Relaxed surfaces of LiNb8O10 (I41/amd)

Miller indices refer to the conventional cell with roughly a = 6.1 Å, c = 25.9 Å. A slab's termination, or an adsorbate's site, needn't be the most stable one. Unless it was free, the lattice is the bulk crystal's, which may come from another functional.

A (112) slab (6 Li, 48 Nb and 60 O atoms), relaxed in r2SCAN with the first 38 atoms held:
114
Lattice="8.5673 0 0 0 13.5149 0 0 0 26.4709" pbc="T T F"
O 2.052 1.955 11.453
O 2.232 8.713 11.453
O 6.5 2.012 11.646
Nb 8.548 2.185 11.645
O 6.351 8.769 11.646
Nb 4.303 8.943 11.645
Nb 2.111 4.025 12.207
O 4.284 4.042 12.245
O 0 10.799 12.245
Nb 2.173 10.783 12.207
Nb 6.457 4.059 12.284
Nb 6.394 10.816 12.284
Nb 0.019 5.899 12.845
O 2.067 6.072 12.845
Nb 4.264 12.656 12.845
O 2.217 12.83 12.845
O 6.516 6.129 13.038
O 6.335 12.886 13.038
O 8.492 1.38 13.535
O 4.359 8.138 13.535
Nb 6.445 1.519 13.64
Nb 6.406 8.276 13.64
O 4.374 1.219 13.655
O 8.477 7.977 13.655
Nb 4.315 3.327 14.297
O 2.142 3.363 14.277
Nb 8.536 3.4 14.256
Li 3.213 6.742 14.277
O 2.142 10.121 14.277
Nb 8.536 10.084 14.297
Nb 4.315 10.157 14.256
Li 1.071 13.499 14.277
Nb 6.406 5.208 14.913
O 8.477 5.507 14.898
Nb 6.445 11.965 14.913
O 4.374 12.264 14.898
O 4.359 5.346 15.018
O 8.492 12.103 15.018
O 5.867 4.345 6.922
O 6.984 11.102 6.922
O 2.203 3.605 7.501
O 2.081 10.363 7.501
Nb 4.161 3.874 7.68
Nb 0.123 10.631 7.68
O 8.445 5.549 8.275
O 4.406 12.307 8.275
Nb 1.858 5.457 8.394
Nb 6.412 5.486 8.379
Nb 2.425 12.215 8.394
Nb 6.439 12.243 8.379
O 6.57 0.66 8.62
O 6.281 7.417 8.62
Nb 8.533 0.38 8.8
Nb 4.318 7.138 8.8
O 2.044 0.727 8.873
O 2.239 7.484 8.873
O 4.192 2.736 9.296
O 0.092 9.494 9.296
Nb 2.107 2.888 9.542
Nb 2.177 9.646 9.542
O 0.057 2.555 9.577
O 4.227 9.312 9.577
Li 5.389 1.373 10.112
Li 7.462 8.13 10.112
O 6.412 4.732 10.202
Nb 4.16 4.77 10.192
Nb 0.124 11.527 10.192
O 6.439 11.49 10.202
Nb 0.019 4.682 10.284
Nb 4.265 11.439 10.284
O 0.101 0.123 10.79
O 4.183 6.88 10.79
Nb 2.082 6.597 10.861
Nb 2.202 13.354 10.861
O 0.024 6.728 10.981
O 4.26 13.485 10.981
O 6.376 0.602 15.5
O 6.475 7.359 15.5
Nb 4.29 0.792 15.692
Nb 8.561 7.549 15.692
O 2.233 0.569 15.792
O 2.051 7.327 15.792
Nb 6.364 2.683 16.222
Nb 6.486 9.44 16.222
O 0.006 2.633 16.272
Nb 2.289 2.667 16.322
Nb 1.994 9.424 16.322
O 4.277 9.39 16.272
O 6.389 4.731 16.932
O 6.461 11.488 16.932
Nb 4.315 4.557 17.007
Nb 8.536 11.314 17.007
O 2.245 4.738 17.36
O 2.038 11.495 17.36
Nb 2.196 0.314 17.78
O 0.07 6.748 17.758
Nb 2.088 7.071 17.78
O 4.214 13.505 17.758
O 4.039 6.691 17.977
O 0.245 13.448 17.977
Nb 8.517 1.902 18.058
Li 7.846 5.042 18.131
Nb 4.334 8.66 18.058
Li 5.005 11.799 18.131
Nb 4.573 2.005 18.15
Nb 8.278 8.762 18.15
O 6.552 1.894 18.316
O 6.299 8.651 18.316
Nb 2.21 3.374 18.854
Nb 2.073 10.131 18.854
O 4.182 3.815 19.032
O 0.102 10.572 19.032
O 0.234 3.523 19.121
O 4.05 10.28 19.121

A (101) slab (8 Li, 64 Nb and 80 O atoms), relaxed in r2SCAN:
152
Lattice="6.058 0 0 0 26.3421 0 0 0 26.5712" pbc="T T F"
O 3.008 0.042 7.487
O 0.014 13.197 7.522
O 1.394 6.543 7.622
Nb 4.426 8.587 8.313
O 4.58 10.749 8.316
Nb 1.441 21.775 8.281
O 1.524 23.916 8.277
Li 1.505 3.24 8.35
Li 4.593 16.453 8.39
O 0.082 17.505 8.444
O 6.029 4.278 8.485
O 1.668 10.863 8.543
O 3.044 17.518 8.464
O 4.675 24.033 8.525
O 3.023 4.296 8.569
Nb 2.747 6.177 8.816
Nb 1.361 12.876 8.825
Nb 1.646 25.942 8.846
Nb 4.349 26.043 8.794
Nb 4.701 12.775 8.877
Nb 5.903 6.224 9.037
Nb 0.114 19.329 9.037
Nb 2.997 19.348 9.1
O 3.111 21.541 9.332
O 1.491 1.661 9.399
O 4.557 1.732 9.419
O 0.067 8.416 9.398
O 1.555 14.923 9.44
O 4.545 14.851 9.422
O 5.846 21.396 9.5
O 2.828 8.178 9.551
Nb 4.617 3.976 9.738
Nb 3.115 10.261 9.794
Nb 1.572 17.135 9.77
Nb 0.066 23.416 9.758
Nb 0.087 10.594 9.877
Nb 3.082 23.755 9.863
O 1.516 5.926 10.399
O 4.573 19.114 10.411
Nb 0.021 1.143 10.727
Nb 2.992 1.213 10.766
Nb 4.544 8.002 10.805
Nb 3.08 14.354 10.766
Nb 6.051 14.381 10.784
Nb 1.507 21.158 10.833
O 1.593 10.168 11.24
O 4.606 23.346 11.216
O 5.914 3.313 11.268
O 3.166 3.37 11.284
O 4.587 10.036 11.325
O 0.162 16.544 11.269
O 2.92 16.527 11.292
O 1.52 23.222 11.305
Nb 4.59 12.125 11.709
Nb 1.559 25.291 11.709
Nb 5.966 5.503 11.817
Nb 1.4 12.149 11.794
Nb 2.945 18.726 11.807
Nb 4.39 25.31 11.785
Nb 0.079 18.685 11.898
Nb 3.111 5.458 11.955
O 1.48 1.036 12.162
O 4.549 1.096 12.159
O 4.539 14.228 12.18
O 1.54 14.297 12.187
O 3.14 7.537 12.292
O 5.983 7.554 12.34
O 0.097 20.78 12.309
O 2.949 20.772 12.348
Li 1.522 8.631 12.538
Li 4.543 21.838 12.556
Nb 4.544 3.227 12.845
Nb 1.527 16.436 12.856
O 1.488 5.145 13.288
O 3.052 11.721 13.276
O 0.023 11.834 13.295
O 4.517 18.411 13.283
O 0.001 24.89 13.271
O 3.03 25.008 13.3
Nb 4.556 7.119 13.715
Nb 1.515 20.329 13.726
Li 1.514 1.718 14.016
Li 4.551 14.925 14.034
O 5.978 2.783 14.223
O 2.954 16.001 14.231
O 3.126 2.776 14.263
O 0.111 16.019 14.28
O 1.51 9.328 14.391
O 4.569 9.259 14.384
O 1.52 22.459 14.413
O 4.509 22.52 14.41
Nb 0.082 18.098 14.617
Nb 3.108 4.871 14.674
Nb 5.974 4.829 14.764
Nb 4.429 11.407 14.777
Nb 2.937 18.053 14.754
Nb 1.361 24.588 14.786
Nb 1.561 11.431 14.862
Nb 4.588 24.607 14.862
O 1.558 13.52 15.246
O 4.549 0.333 15.266
O 3.191 7.011 15.302
O 5.949 7.029 15.279
O 4.622 13.388 15.332
O 0.137 20.186 15.287
O 2.885 20.243 15.304
O 1.577 0.21 15.355
Nb 4.536 2.398 15.738
Nb 0.051 9.201 15.806
Nb 3.022 9.175 15.787
Nb 1.515 15.554 15.767
Nb 6.021 22.343 15.806
Nb 3.05 22.413 15.844
O 1.544 4.442 16.161
O 4.545 17.63 16.172
Nb 3.116 12.962 16.694
Nb 0.053 26.143 16.708
Nb 3.095 0.14 16.813
Nb 4.601 6.421 16.801
Nb 0.086 13.294 16.777
Nb 1.588 19.58 16.833
O 5.857 15.378 17.02
O 2.817 2.16 17.071
O 4.584 8.633 17.131
O 1.516 8.705 17.149
O 0.082 2.015 17.24
O 3.096 15.14 17.173
O 1.528 21.824 17.152
O 4.52 21.894 17.172
Nb 3.143 4.226 17.534
Nb 6.026 4.208 17.471
Nb 2.874 17.331 17.534
Nb 4.39 10.68 17.746
Nb 1.672 10.781 17.694
Nb 4.675 23.956 17.725
Nb 5.776 17.378 17.756
Nb 1.32 23.855 17.777
O 4.697 12.693 18.028
O 6.052 19.26 18.002
O 1.646 25.864 18.046
O 0.015 6.038 18.107
O 3.111 6.051 18.127
O 3 19.278 18.086
Li 1.564 7.103 18.181
Li 4.534 20.316 18.221
Nb 4.47 1.781 18.291
O 1.551 12.807 18.255
Nb 1.397 14.969 18.258
O 4.553 25.982 18.294
O 4.423 17.013 18.95
O 3.043 10.358 19.049
O 6.037 23.514 19.084

A (110) slab (6 Li, 48 Nb and 60 O atoms), relaxed in r2SCAN with the first 38 atoms held:
114
Lattice="8.5673 0 0 -4.2836 12.818 0 0 0 26.6501" pbc="T T F"
Li 1.071 3.205 11.674
O 2.142 0 12.745
Nb 4.315 0.028 12.713
O 4.374 2.23 12.654
O 6.335 4.179 12.654
O 0 6.409 12.745
Nb 6.394 6.381 12.713
Nb 4.303 8.36 12.725
O -2.217 8.525 12.67
O 0.075 10.703 12.67
Nb 2.122 10.867 12.725
Nb 6.445 1.951 12.764
O -0.075 2.115 12.819
O 2.217 4.294 12.819
Nb 4.264 4.458 12.764
Nb 2.173 6.437 12.776
O 2.232 8.639 12.835
O 4.194 10.588 12.835
Nb 4.252 12.79 12.776
Li -1.071 9.614 13.815
O 6.5 2.115 14.811
O 4.209 4.294 14.811
O 4.194 8.639 14.796
O 2.232 10.588 14.796
Nb 2.111 0.028 14.918
O 4.284 0 14.886
Nb -0.019 1.951 14.867
Nb 2.161 4.458 14.867
O -2.142 6.409 14.886
Nb 0.031 6.381 14.918
Nb 4.252 6.437 14.855
Nb 2.122 8.36 14.906
Nb 4.303 10.867 14.906
Nb 2.173 12.79 14.855
O 2.052 2.23 14.976
O 0.09 4.179 14.976
O 0.075 8.525 14.961
O -2.217 10.703 14.961
O 1.607 7.845 7.673
O -3.749 11.382 7.673
Li 5.355 3.205 7.754
O 0.157 2.233 8.096
O 1.985 4.176 8.096
O 4.172 1.993 8.349
O 6.537 4.416 8.349
O 6.555 0.127 8.5
Nb 2.114 1.979 8.529
Nb 0.028 4.43 8.529
O 4.155 6.282 8.5
Nb -0.092 8.223 8.492
O -2.131 8.644 8.462
O -0.011 10.583 8.462
Nb -2.05 11.004 8.492
Nb 0.131 0.234 8.58
Nb 2.011 6.175 8.58
Nb 6.166 6.446 8.631
Nb 0.26 12.781 8.631
Li 3.213 9.614 9.625
O 2.214 2.166 10.49
O -0.072 4.243 10.49
O -0.086 8.643 10.453
O -2.056 10.584 10.453
O 0.029 0.039 10.553
Nb 4.291 1.933 10.582
Nb 6.418 4.476 10.582
Nb -0.13 6.425 10.582
O 2.113 6.37 10.553
Nb -2.21 8.358 10.617
Nb 0.068 10.869 10.617
Nb -2.012 12.802 10.582
Nb 6.423 0.039 10.652
O 6.365 2.238 10.675
O 4.344 4.171 10.675
Nb 4.286 6.37 10.652
O 4.293 8.539 10.66
O 2.132 10.688 10.66
Li 5.355 3.205 15.894
O 0.047 2.236 16.943
O 2.095 4.173 16.943
Nb -0.009 0.029 16.976
Nb -1.995 6.42 17.04
Nb 2.151 6.38 16.976
Nb 0.073 8.355 17.019
O 2.134 8.546 16.964
O 4.292 10.681 16.964
Nb -2.214 10.872 17.019
Nb -0.147 12.807 17.04
O 6.384 0.043 17.083
Nb 2.117 1.934 17.067
O 4.202 2.184 17.111
O 6.507 4.225 17.111
Nb 0.025 4.475 17.067
O 4.325 6.366 17.083
O -2.052 8.637 17.179
O -0.09 10.59 17.179
Li 3.213 9.614 17.996
Nb 0.297 6.423 19.033
Nb -2.439 12.804 19.033
O 8.388 0.033 19.095
Nb 6.251 0.248 19.053
Nb 4.252 2.065 19.065
Nb 6.457 4.344 19.065
Nb 4.458 6.161 19.053
O 2.321 6.376 19.095
Nb -2.024 8.225 19.148
Nb -0.118 11.002 19.148
O 0.004 8.665 19.161
O -2.146 10.562 19.161
O 2.27 1.947 19.273
O -0.128 4.462 19.273
O 6.235 2.22 19.539
O 4.474 4.189 19.539
O 4.886 7.792 20.012
O 1.54 11.435 20.012

A (112) slab (6 Li, 48 Nb and 60 O atoms), relaxed in r2SCAN with the first 44 atoms held:
114
Lattice="8.5673 0 0 0 13.5149 0 0 0 26.9683" pbc="T T F"
O 6.335 3.313 11.453
O 6.516 10.07 11.453
O 2.217 3.37 11.646
Nb 4.264 3.543 11.645
O 2.067 10.127 11.646
Nb 0.019 10.3 11.645
O 0 5.4 12.245
Nb 6.394 5.383 12.207
Nb 6.457 12.14 12.207
O 4.284 12.157 12.245
Nb 2.173 5.416 12.284
Nb 2.111 12.174 12.284
Nb 8.548 0.499 12.845
O 6.5 0.672 12.845
Nb 4.303 7.256 12.845
O 6.351 7.43 12.845
O 2.052 0.729 13.038
O 2.232 7.487 13.038
O 4.209 2.738 13.535
O 0.075 9.496 13.535
Nb 2.161 2.876 13.64
Nb 2.122 9.634 13.64
O 0.09 2.577 13.655
O 4.194 9.334 13.655
Li 5.355 1.342 14.277
Nb 0.031 4.684 14.297
O 6.425 4.721 14.277
Nb 4.252 4.757 14.256
Li 7.496 8.1 14.277
Nb 4.252 11.442 14.297
Nb 0.031 11.515 14.256
O 6.425 11.478 14.277
O 0.09 0.107 14.898
Nb 2.122 6.565 14.913
O 4.194 6.865 14.898
Nb 2.161 13.323 14.913
O 0.075 6.704 15.018
O 4.209 13.461 15.018
O 2.052 1.955 15.516
O 2.232 8.713 15.516
O 6.5 2.012 15.708
Nb 8.548 2.185 15.708
O 6.351 8.769 15.708
Nb 4.303 8.943 15.708
O 1.46 5.681 6.823
O 6.462 4.901 7.496
O 6.261 11.697 7.543
Nb 8.416 5.071 7.698
O 1.486 8.553 7.742
Nb 4.295 12.312 7.727
O 0.153 13.319 8.081
Nb 2.071 6.803 8.234
O 4.059 6.791 8.281
Nb 6.723 0.023 8.378
Nb 6.116 6.752 8.396
Nb 2.036 0.134 8.479
O 2.39 2.026 8.594
Nb 4.33 1.764 8.765
O 6.376 2.077 8.834
Nb 8.457 8.59 8.822
O 6.412 8.831 8.831
O 4.3 10.965 9.287
O 8.5 4.056 9.351
Nb 6.371 11.005 9.485
O 4.339 3.92 9.563
Nb 6.382 4.245 9.562
O 8.472 10.614 9.552
Li 1.138 2.711 10.17
O 2.105 6.122 10.156
Nb 8.459 6.132 10.194
Nb 4.436 12.928 10.234
Nb 4.242 6.022 10.317
Nb 8.532 12.745 10.284
O 2.152 12.891 10.251
Li 3.47 9.705 10.462
O 4.4 1.52 10.762
O 8.491 8.221 10.801
Nb 6.505 1.197 10.858
Nb 6.356 7.942 10.851
O 8.565 1.297 10.959
O 4.296 8.089 10.963
Nb 2.125 4.056 16.245
Nb 2.165 10.792 16.192
Nb 6.301 10.793 16.315
O 8.55 10.777 16.27
O 4.279 4.042 16.375
Nb 6.494 4.103 16.392
Nb 0.014 5.91 16.935
O 2.068 6.144 16.919
O 2.19 12.84 16.939
Nb 4.239 12.639 16.995
O 6.513 6.187 17.122
O 6.31 12.895 17.352
Nb 6.54 1.619 17.649
O 4.285 8.162 17.62
O 8.543 1.354 17.725
Li 2.355 7.794 17.79
O 8.403 8.039 17.761
Nb 6.359 8.347 17.843
Nb 0.029 9.986 18.048
Nb 4.02 10.158 18.129
Li 0.744 13.157 18.14
Nb 0.244 3.424 18.164
O 2.36 3.387 18.271
Nb 4.379 3.446 18.331
O 2.043 9.77 18.267
O 4.864 1.609 18.63
Nb 6.37 11.535 18.865
Nb 6.478 5.393 19.003
O 4.399 11.979 19.015
O 8.418 5.212 19.107
O 8.347 11.625 19.109
O 6.168 7.215 19.464
O 5.011 4.415 19.834

A (100) slab (8 Li, 64 Nb and 80 O atoms), relaxed in r2SCAN:
152
Lattice="6.058 0 0 0 25.636 0 0 0 26.9507" pbc="T T F"
O 4.543 10.741 7.33
O 1.514 14.946 7.354
O 1.514 10.758 7.564
O 4.543 14.885 7.558
Nb 4.543 12.774 7.683
Nb 1.514 12.88 7.651
O 1.514 6.315 7.771
Nb 4.543 8.634 7.88
Nb 1.514 17.041 7.862
O 0.055 0.015 8.851
O 2.974 0.015 8.851
Nb 0.007 10.649 8.919
Nb 3.022 10.649 8.919
Nb 3.047 14.996 8.926
Nb 6.04 14.996 8.926
O 0.153 8.506 9.045
O 2.876 8.506 9.045
O 3.194 17.167 8.974
O 5.893 17.167 8.974
O 0.031 21.211 8.997
O 2.998 21.211 8.997
Li 1.514 3.309 9.07
O 3.04 4.363 9.057
O 6.047 4.363 9.057
Nb 0.026 6.327 9.052
Nb 3.003 6.327 9.052
Nb 0.085 19.304 9.194
Nb 2.944 19.304 9.194
Li 4.543 22.26 9.16
Nb 4.543 0.049 9.803
Nb 1.514 12.835 10.244
Nb 4.543 4.351 10.311
O 1.514 10.725 10.333
Nb 4.543 12.818 10.288
O 4.543 14.948 10.341
Nb 4.543 8.646 10.416
Nb 1.514 17.029 10.426
Nb 1.514 21.293 10.388
Nb 1.514 25.617 10.363
O 4.543 1.987 10.479
O 1.514 2.075 10.525
O 1.514 6.454 10.513
O 4.543 10.736 10.502
O 1.514 14.908 10.46
O 4.543 19.176 10.52
O 1.514 23.479 10.53
O 4.543 23.743 10.459
Nb 0.028 1.794 11.933
Nb 3.001 1.794 11.933
O 3.187 4.067 11.946
O 5.9 4.067 11.946
O 3.041 12.835 11.866
O 6.046 12.835 11.866
Nb 3.044 23.853 11.936
Nb 6.043 23.853 11.936
Nb 3.134 6.361 12.026
Nb 5.953 6.361 12.026
O 3.131 8.485 11.986
O 5.956 8.485 11.986
Li 1.514 9.56 11.97
Li 4.543 16.067 12.012
O 0.107 17.119 11.982
O 2.922 17.119 11.982
Nb 0.096 19.235 12.02
Nb 2.933 19.235 12.02
O 0.132 21.561 11.962
O 2.897 21.561 11.962
O 1.514 2.133 13.306
O 4.543 2.087 13.34
Nb 1.514 12.86 13.259
O 1.514 23.457 13.3
O 4.543 23.658 13.375
Nb 1.514 25.625 13.443
Nb 4.543 4.378 13.463
O 1.514 6.378 13.491
Nb 4.543 8.431 13.468
Nb 4.543 12.807 13.508
Nb 1.514 17.196 13.488
O 4.543 19.196 13.46
Nb 1.514 21.249 13.483
O 1.514 10.84 13.576
O 1.514 14.905 13.61
O 4.543 14.951 13.645
Nb 4.543 0.042 13.692
O 4.543 10.639 13.651
Li 1.514 3.249 14.938
Nb 3.125 6.417 14.931
Nb 5.962 6.417 14.931
Nb 0.105 19.179 14.925
Nb 2.924 19.179 14.925
O 3.136 4.301 14.969
O 5.951 4.301 14.969
O 3.161 8.743 14.988
O 5.926 8.743 14.988
Nb 0.015 11.035 15.015
Nb 3.014 11.035 15.015
Nb 3.057 14.612 15.018
Nb 6.03 14.612 15.018
O 0.158 16.885 15.005
O 2.871 16.885 15.005
O 0.102 21.303 14.965
O 2.927 21.303 14.965
Li 4.543 22.378 14.981
O 0.012 0.017 15.084
O 3.017 0.017 15.084
O 1.514 6.358 16.43
O 4.543 10.661 16.421
O 4.543 14.893 16.426
O 4.543 19.272 16.437
O 1.514 23.554 16.449
O 4.543 2.089 16.491
Nb 4.543 4.211 16.525
O 1.514 10.925 16.492
O 1.514 14.805 16.471
Nb 1.514 21.464 16.535
O 1.514 2.13 16.61
Nb 4.543 8.475 16.563
Nb 4.543 12.799 16.587
Nb 1.514 17.169 16.64
O 4.543 23.543 16.618
Nb 1.514 0 16.663
Nb 4.543 0.017 16.707
Nb 1.514 12.867 17.148
Nb 3.114 6.486 17.756
Nb 5.973 6.486 17.756
Li 1.514 9.442 17.79
Li 4.543 16.127 17.88
O 0.011 17.181 17.894
O 3.018 17.181 17.894
Nb 3.055 19.145 17.898
Nb 6.032 19.145 17.898
O 3.182 21.324 17.906
O 5.905 21.324 17.906
Nb 0.018 2.178 18.025
Nb 3.011 2.178 18.025
O 0.165 4.349 17.976
O 2.864 4.349 17.976
O 3.06 8.393 17.954
O 6.027 8.393 17.954
Nb 3.036 23.467 18.032
Nb 6.051 23.467 18.032
O 3.084 12.833 18.1
O 6.003 12.833 18.1
Nb 4.543 4.223 19.089
Nb 1.514 21.452 19.07
O 4.543 19.133 19.18
Nb 4.543 0.062 19.3
Nb 1.514 25.592 19.267
O 1.514 2.067 19.392
O 4.543 23.576 19.387
O 4.543 2.128 19.596
O 1.514 23.559 19.62

A (101) slab (4 Li, 32 Nb and 40 O atoms), relaxed in r2SCAN with the first 29 atoms held:
76
Lattice="6.058 0 0 -3.029 13.171 0 0 0 26.1491" pbc="T T F"
O -1.514 9.985 11.175
O 1.514 10.092 11.222
O -0.127 3.37 11.299
O 3.156 3.37 11.299
Nb -0.044 5.513 11.805
Nb 3.073 5.513 11.805
Nb -1.514 12.109 11.762
Nb 1.514 12.164 11.775
O 1.514 1.038 12.195
O 4.543 1.155 12.201
O -0.106 7.599 12.298
O 3.135 7.599 12.298
Li 1.514 8.659 12.549
Nb 4.543 3.287 12.864
O 1.514 5.192 13.286
O 0 11.778 13.286
O 3.029 11.778 13.286
Nb -1.514 7.097 13.708
Li 1.514 1.725 14.023
O -0.106 2.785 14.273
O 3.135 2.785 14.273
O -1.514 9.23 14.371
O 1.514 9.346 14.376
Nb -0.044 4.871 14.766
Nb 3.073 4.871 14.766
Nb -1.514 11.392 14.796
Nb 1.514 11.447 14.809
O -0.127 7.015 15.272
O 3.156 7.015 15.272
O 0.062 0.133 7.409
O 2.967 0.133 7.409
O 1.514 6.593 7.647
Li 1.514 3.266 8.324
Nb -1.514 8.696 8.311
O -1.514 10.816 8.347
Nb 1.514 13.075 8.341
O -0.021 4.351 8.498
O 3.05 4.351 8.498
O 1.514 11.058 8.469
Nb -1.514 12.861 8.786
Nb 0.039 6.245 8.877
Nb 2.99 6.245 8.877
O 1.514 1.679 9.429
O 4.543 1.713 9.406
O 0.122 8.467 9.372
O 2.907 8.467 9.372
Nb 4.543 4.073 9.79
Nb 0.054 10.664 9.888
Nb 2.975 10.664 9.888
O 1.514 6.017 10.36
Nb 0.013 1.14 10.773
Nb 3.016 1.14 10.773
Nb -1.514 7.928 10.761
O 4.543 0.359 15.172
O 1.514 0.308 15.32
Nb 4.543 2.419 15.751
Nb 0.027 9.161 15.753
Nb 3.002 9.161 15.753
O 1.514 4.453 16.205
Nb -0.003 0.073 16.69
Nb 3.032 0.073 16.69
Nb 4.543 6.441 16.803
O -1.514 8.656 17.091
O 1.514 8.783 17.144
O 0.167 2.15 17.181
O 2.862 2.15 17.181
Nb -1.514 10.784 17.354
Nb -0.091 4.247 17.527
Nb 3.12 4.247 17.527
Nb 1.514 10.902 17.482
O -1.514 12.815 17.961
O -0.033 6.092 18.126
O 3.062 6.092 18.126
Li 1.514 7.119 18.082
Nb 4.543 1.748 18.259
O 1.514 12.788 18.273
